Relaxed structures from a DFT study of 1,2,4-triazole adsorbed on bare θ-TaN(0001), ending in Ta

They can include metastable forms and reference structures, such as a clean host or a free molecule. Learned potentials proposed many of the starting structures, and made any amorphous part.

A slab (C2H3N39Ta48), relaxed in r2SCAN+rVV10 with the first 36 atoms held:
92
Lattice="10.1499 0 0 -5.0749 8.79 0 0 0 30" pbc="T T F"
Ta 0 0 5
Ta 5.075 0 5
Ta 2.537 1.465 5
Ta 7.612 1.465 5
Ta 0 2.93 5
Ta 5.075 2.93 5
Ta -2.537 4.395 5
Ta 2.537 4.395 5
Ta 0 5.86 5
Ta 5.075 5.86 5
Ta -2.537 7.325 5
Ta 2.537 7.325 5
N 3.383 0 6.44
N 8.458 0 6.44
N 0.846 1.465 6.44
N 5.921 1.465 6.44
N -1.692 2.93 6.44
N 3.383 2.93 6.44
N 0.846 4.395 6.44
N 5.921 4.395 6.44
N -1.692 5.86 6.44
N 3.383 5.86 6.44
N -4.229 7.325 6.44
N 0.846 7.325 6.44
Ta 0 0 7.88
Ta 5.075 0 7.88
Ta 2.537 1.465 7.88
Ta 7.612 1.465 7.88
Ta 0 2.93 7.88
Ta 5.075 2.93 7.88
Ta -2.537 4.395 7.88
Ta 2.537 4.395 7.88
Ta 0 5.86 7.88
Ta 5.075 5.86 7.88
Ta -2.537 7.325 7.88
Ta 2.537 7.325 7.88
N 8.456 0.001 9.322
N 0.847 1.463 9.321
N 5.92 1.463 9.325
N 3.383 2.93 9.322
N 8.457 2.93 9.324
N 0.847 4.396 9.321
N 5.921 4.393 9.326
N -1.693 5.857 9.323
N 3.383 5.86 9.323
N 0.844 7.328 9.325
N 5.92 7.321 9.322
N -1.691 8.788 9.324
Ta 5.07 0 10.775
Ta 2.541 1.462 10.765
Ta 7.611 1.467 10.771
Ta 0.005 2.931 10.762
Ta 5.074 2.929 10.764
Ta -2.536 4.394 10.775
Ta 2.54 4.399 10.767
Ta 0 5.861 10.765
Ta 5.074 5.857 10.774
Ta -2.541 7.317 10.768
Ta 2.536 7.327 10.769
Ta 5.073 8.785 10.761
N 8.463 0 12.179
N 5.917 1.442 12.187
N 0.853 1.452 12.173
N -1.678 2.937 12.182
N 3.365 2.932 12.175
N 0.853 4.403 12.181
N 5.924 4.399 12.203
N -1.691 5.848 12.191
N 3.377 5.867 12.187
N 0.833 7.332 12.19
N 5.913 7.321 12.184
N -1.705 8.775 12.185
Ta 2.48 1.42 13.64
Ta 0.024 2.925 13.634
Ta 5.031 2.92 13.621
Ta 2.503 4.392 13.649
Ta 0.008 5.868 13.635
Ta -2.544 7.328 13.642
Ta 2.512 7.336 13.646
Ta 5.075 8.781 13.63
Ta 7.676 1.45 13.651
Ta -2.442 4.406 13.699
Ta 5.038 5.879 13.678
Ta -0.016 8.78 13.691
N 5.322 4.443 15.263
C 6.524 2.568 15.419
N 5.168 2.193 15.711
C 4.422 3.395 15.67
N 6.685 4.021 15.661
H 7.27 1.919 15.92
H 3.601 3.582 16.359
H 6.902 4.307 16.618

A slab (C2H3N39Ta48), relaxed in r2SCAN+rVV10 with the first 36 atoms held:
92
Lattice="10.1499 0 0 -5.0749 8.79 0 0 0 30" pbc="T T F"
Ta 0 0 5
Ta 5.075 0 5
Ta 2.537 1.465 5
Ta 7.612 1.465 5
Ta 0 2.93 5
Ta 5.075 2.93 5
Ta -2.537 4.395 5
Ta 2.537 4.395 5
Ta 0 5.86 5
Ta 5.075 5.86 5
Ta -2.537 7.325 5
Ta 2.537 7.325 5
N 3.383 0 6.44
N 8.458 0 6.44
N 0.846 1.465 6.44
N 5.921 1.465 6.44
N -1.692 2.93 6.44
N 3.383 2.93 6.44
N 0.846 4.395 6.44
N 5.921 4.395 6.44
N -1.692 5.86 6.44
N 3.383 5.86 6.44
N -4.229 7.325 6.44
N 0.846 7.325 6.44
Ta 0 0 7.88
Ta 5.075 0 7.88
Ta 2.537 1.465 7.88
Ta 7.612 1.465 7.88
Ta 0 2.93 7.88
Ta 5.075 2.93 7.88
Ta -2.537 4.395 7.88
Ta 2.537 4.395 7.88
Ta 0 5.86 7.88
Ta 5.075 5.86 7.88
Ta -2.537 7.325 7.88
Ta 2.537 7.325 7.88
N 0.846 1.464 9.321
N 5.918 1.462 9.322
N 3.383 2.929 9.322
N 8.456 2.929 9.321
N 0.845 4.395 9.319
N 5.922 4.394 9.323
N -1.693 5.862 9.326
N 3.384 5.861 9.321
N -4.226 7.325 9.323
N 0.844 7.324 9.325
N -1.692 8.788 9.326
N 3.382 8.787 9.323
Ta 2.539 1.463 10.769
Ta 7.609 1.459 10.763
Ta -0.005 2.931 10.76
Ta 5.074 2.929 10.765
Ta -2.536 4.395 10.771
Ta 2.538 4.401 10.762
Ta -0.001 5.859 10.767
Ta 5.08 5.861 10.765
Ta -2.535 7.327 10.783
Ta 2.534 7.324 10.773
Ta -5.075 8.789 10.765
Ta -0.002 8.787 10.772
N 3.391 0.007 12.198
N 0.839 1.47 12.169
N 5.915 1.462 12.189
N 3.379 2.939 12.171
N 8.451 2.922 12.181
N 0.852 4.382 12.164
N 5.928 4.389 12.179
N -1.691 5.856 12.2
N 3.394 5.863 12.186
N 0.845 7.321 12.202
N 5.907 7.332 12.183
N 3.382 8.781 12.18
Ta 2.503 1.53 13.646
Ta 7.606 1.479 13.626
Ta 0.004 2.882 13.634
Ta 5.091 2.962 13.642
Ta 2.575 4.359 13.635
Ta 5.075 5.877 13.633
Ta 5.046 8.785 13.642
Ta 5.08 0.042 13.694
Ta 7.611 4.389 13.653
Ta 0.055 5.781 13.681
Ta -2.536 7.323 13.701
Ta 2.548 7.327 13.66
C 0.677 7.218 15.435
C -1.36 6.2 15.56
N -1.629 7.632 15.597
N 0.04 5.965 15.734
N -0.346 8.28 15.749
H 1.62 7.356 15.994
H -1.989 5.576 16.197
H -0.247 8.708 16.664

A slab (C2H3N39Ta48), relaxed in r2SCAN+rVV10 with the first 36 atoms held:
92
Lattice="10.1499 0 0 -5.0749 8.79 0 0 0 30" pbc="T T F"
Ta 0 0 5
Ta 5.075 0 5
Ta 2.537 1.465 5
Ta 7.612 1.465 5
Ta 0 2.93 5
Ta 5.075 2.93 5
Ta -2.537 4.395 5
Ta 2.537 4.395 5
Ta 0 5.86 5
Ta 5.075 5.86 5
Ta -2.537 7.325 5
Ta 2.537 7.325 5
N 3.383 0 6.44
N 8.458 0 6.44
N 0.846 1.465 6.44
N 5.921 1.465 6.44
N -1.692 2.93 6.44
N 3.383 2.93 6.44
N 0.846 4.395 6.44
N 5.921 4.395 6.44
N -1.692 5.86 6.44
N 3.383 5.86 6.44
N -4.229 7.325 6.44
N 0.846 7.325 6.44
Ta 0 0 7.88
Ta 5.075 0 7.88
Ta 2.537 1.465 7.88
Ta 7.612 1.465 7.88
Ta 0 2.93 7.88
Ta 5.075 2.93 7.88
Ta -2.537 4.395 7.88
Ta 2.537 4.395 7.88
Ta 0 5.86 7.88
Ta 5.075 5.86 7.88
Ta -2.537 7.325 7.88
Ta 2.537 7.325 7.88
N 3.383 0 9.321
N 8.455 -0.001 9.321
N 0.845 1.465 9.322
N 5.918 1.467 9.323
N -1.693 2.931 9.323
N 3.384 2.929 9.326
N 0.848 4.393 9.322
N 5.919 4.392 9.326
N -1.691 5.857 9.321
N 3.383 5.858 9.325
N 0.847 7.324 9.323
N 5.92 7.323 9.319
Ta 5.075 0 10.765
Ta 2.538 1.466 10.768
Ta 7.609 1.468 10.765
Ta 0 2.93 10.765
Ta 5.072 2.931 10.783
Ta 2.54 4.394 10.773
Ta 7.61 4.396 10.771
Ta 0.006 5.86 10.765
Ta 5.075 5.859 10.765
Ta -2.537 7.32 10.76
Ta 2.539 7.323 10.773
Ta 5.069 8.787 10.761
N 8.448 0.006 12.187
N 5.92 1.448 12.182
N 0.837 1.456 12.17
N -1.692 2.937 12.18
N 3.372 2.931 12.196
N 0.852 4.39 12.19
N 5.922 4.397 12.2
N -1.682 5.856 12.183
N 3.386 5.861 12.202
N -4.222 7.336 12.162
N 0.85 7.327 12.182
N -1.694 8.782 12.168
Ta 0.008 0.047 13.633
Ta 2.499 1.41 13.645
Ta 7.592 1.451 13.634
Ta -0.034 2.925 13.642
Ta -0.012 5.842 13.63
Ta -2.502 7.353 13.634
Ta 0.009 8.768 13.639
Ta 5.076 2.933 13.704
Ta -2.528 4.395 13.656
Ta 2.501 4.376 13.698
Ta 5.117 5.947 13.676
Ta 2.527 7.332 13.661
C 3.574 5.777 15.436
N 4.364 3.571 15.603
C 5.47 4.521 15.558
N 4.976 5.85 15.736
N 3.162 4.36 15.752
H 2.981 6.526 15.99
H 6.329 4.288 16.191
H 2.742 4.236 16.667

A slab (C2H3N39Ta48), relaxed in rev-vdW-DF2 with the first 36 atoms held:
92
Lattice="10.1844 0 0 -5.0922 8.8199 0 0 0 30.102" pbc="T T F"
Ta 0 0 5.017
Ta 5.092 0 5.017
Ta 2.546 1.47 5.017
Ta 7.638 1.47 5.017
Ta 0 2.94 5.017
Ta 5.092 2.94 5.017
Ta -2.546 4.41 5.017
Ta 2.546 4.41 5.017
Ta 0 5.88 5.017
Ta 5.092 5.88 5.017
Ta -2.546 7.35 5.017
Ta 2.546 7.35 5.017
N 3.394 0 6.462
N 8.487 0 6.462
N 0.849 1.47 6.462
N 5.941 1.47 6.462
N -1.698 2.94 6.462
N 3.395 2.94 6.462
N 0.849 4.41 6.462
N 5.941 4.41 6.462
N -1.698 5.88 6.462
N 3.394 5.88 6.462
N -4.243 7.35 6.462
N 0.849 7.35 6.462
Ta 0 0 7.907
Ta 5.092 0 7.907
Ta 2.546 1.47 7.907
Ta 7.638 1.47 7.907
Ta 0 2.94 7.907
Ta 5.092 2.94 7.907
Ta -2.546 4.41 7.907
Ta 2.546 4.41 7.907
Ta 0 5.88 7.907
Ta 5.092 5.88 7.907
Ta -2.546 7.35 7.907
Ta 2.546 7.35 7.907
N 8.485 0.002 9.354
N 0.85 1.469 9.354
N 5.94 1.47 9.357
N -1.698 2.94 9.356
N 3.395 2.94 9.355
N 0.85 4.411 9.354
N 5.941 4.408 9.358
N -1.698 5.877 9.354
N 3.395 5.88 9.355
N 5.94 7.347 9.353
N 0.847 7.353 9.357
N -1.697 8.818 9.356
Ta 5.087 0.001 10.809
Ta 2.549 1.468 10.802
Ta 7.636 1.473 10.809
Ta 0.004 2.941 10.8
Ta 5.092 2.941 10.805
Ta -2.545 4.41 10.809
Ta 2.55 4.414 10.804
Ta 0.001 5.881 10.801
Ta 5.092 5.877 10.809
Ta -2.55 7.343 10.804
Ta 2.545 7.352 10.806
Ta 5.09 8.817 10.798
N 8.488 0.003 12.222
N 5.935 1.448 12.226
N 0.854 1.458 12.212
N -1.687 2.949 12.224
N 3.38 2.94 12.222
N 0.857 4.416 12.222
N 5.944 4.414 12.243
N -1.697 5.869 12.229
N 3.392 5.886 12.229
N 5.933 7.348 12.224
N 0.836 7.357 12.226
N -1.71 8.805 12.223
Ta 2.489 1.43 13.682
Ta 7.675 1.46 13.696
Ta 0.025 2.932 13.678
Ta 5.061 2.928 13.689
Ta -2.45 4.423 13.733
Ta 2.513 4.396 13.693
Ta 0.012 5.885 13.678
Ta 5.06 5.906 13.716
Ta -2.551 7.354 13.682
Ta 2.52 7.363 13.688
Ta -0.011 8.802 13.72
Ta 5.086 8.814 13.674
N 5.363 4.504 15.32
C 6.535 2.604 15.506
N 6.728 4.068 15.714
N 5.171 2.267 15.827
C 4.453 3.477 15.751
H 7.283 1.954 16.014
H 3.603 3.694 16.406
H 6.962 4.376 16.672

A slab (C2H3N39Ta48), relaxed in vdW-DF2 with the first 36 atoms held:
92
Lattice="10.427 0 0 -5.2135 9.03 0 0 0 30.819" pbc="T T F"
Ta 0 0 5.137
Ta 5.214 0 5.137
Ta 2.606 1.505 5.137
Ta 7.82 1.505 5.137
Ta 0 3.01 5.137
Ta 5.214 3.01 5.137
Ta -2.606 4.515 5.137
Ta 2.606 4.515 5.137
Ta 0 6.02 5.137
Ta 5.213 6.02 5.137
Ta -2.606 7.525 5.137
Ta 2.606 7.525 5.137
N 3.475 0 6.616
N 8.689 0 6.616
N 0.869 1.505 6.616
N 6.083 1.505 6.616
N -1.738 3.01 6.616
N 3.475 3.01 6.616
N 0.869 4.515 6.616
N 6.083 4.515 6.616
N -1.738 6.02 6.616
N 3.475 6.02 6.616
N -4.345 7.525 6.616
N 0.869 7.525 6.616
Ta 0 0 8.095
Ta 5.214 0 8.095
Ta 2.606 1.505 8.095
Ta 7.82 1.505 8.095
Ta 0 3.01 8.095
Ta 5.214 3.01 8.095
Ta -2.606 4.515 8.095
Ta 2.606 4.515 8.095
Ta 0 6.02 8.095
Ta 5.213 6.02 8.095
Ta -2.606 7.525 8.095
Ta 2.606 7.525 8.095
N 8.686 0.002 9.577
N 0.869 1.504 9.575
N 6.082 1.506 9.581
N 3.479 3.01 9.579
N 8.687 3.009 9.578
N 0.871 4.515 9.574
N 6.081 4.511 9.584
N -1.739 6.017 9.575
N 3.477 6.02 9.577
N 0.869 7.526 9.576
N 6.081 7.522 9.576
N -1.738 9.028 9.575
Ta 5.209 0.001 11.061
Ta 2.61 1.502 11.058
Ta 7.815 1.511 11.071
Ta 0.004 3.011 11.055
Ta 5.214 3.011 11.079
Ta 2.615 4.518 11.061
Ta 7.819 4.513 11.07
Ta 0.004 6.019 11.054
Ta 5.213 6.015 11.071
Ta -2.613 7.516 11.059
Ta 2.608 7.529 11.061
Ta 5.209 9.029 11.056
N 8.684 0.012 12.509
N 0.873 1.495 12.49
N 6.068 1.488 12.519
N -1.726 3.024 12.507
N 3.471 3.005 12.516
N 0.885 4.518 12.495
N 6.078 4.508 12.548
N -1.732 6.006 12.505
N 3.479 6.031 12.509
N 0.861 7.529 12.496
N 6.07 7.522 12.508
N -1.752 9.012 12.493
Ta 10.415 0.001 14.005
Ta 2.551 1.466 14.004
Ta 7.843 1.484 14.039
Ta 0.024 3 14.006
Ta 2.56 4.503 14.007
Ta 0.02 6.023 14.005
Ta -2.603 7.545 14.006
Ta 2.583 7.533 14.017
Ta -0.015 8.986 14.02
Ta 5.179 2.978 14.098
Ta -2.465 4.547 14.06
Ta 5.184 6.062 14.056
N 5.543 4.703 15.735
C 6.728 2.761 15.982
N 6.965 4.253 16.076
C 4.696 3.68 16.279
N 5.382 2.501 16.416
H 7.478 2.155 16.5
H 3.793 3.909 16.825
H 7.228 4.603 17.006
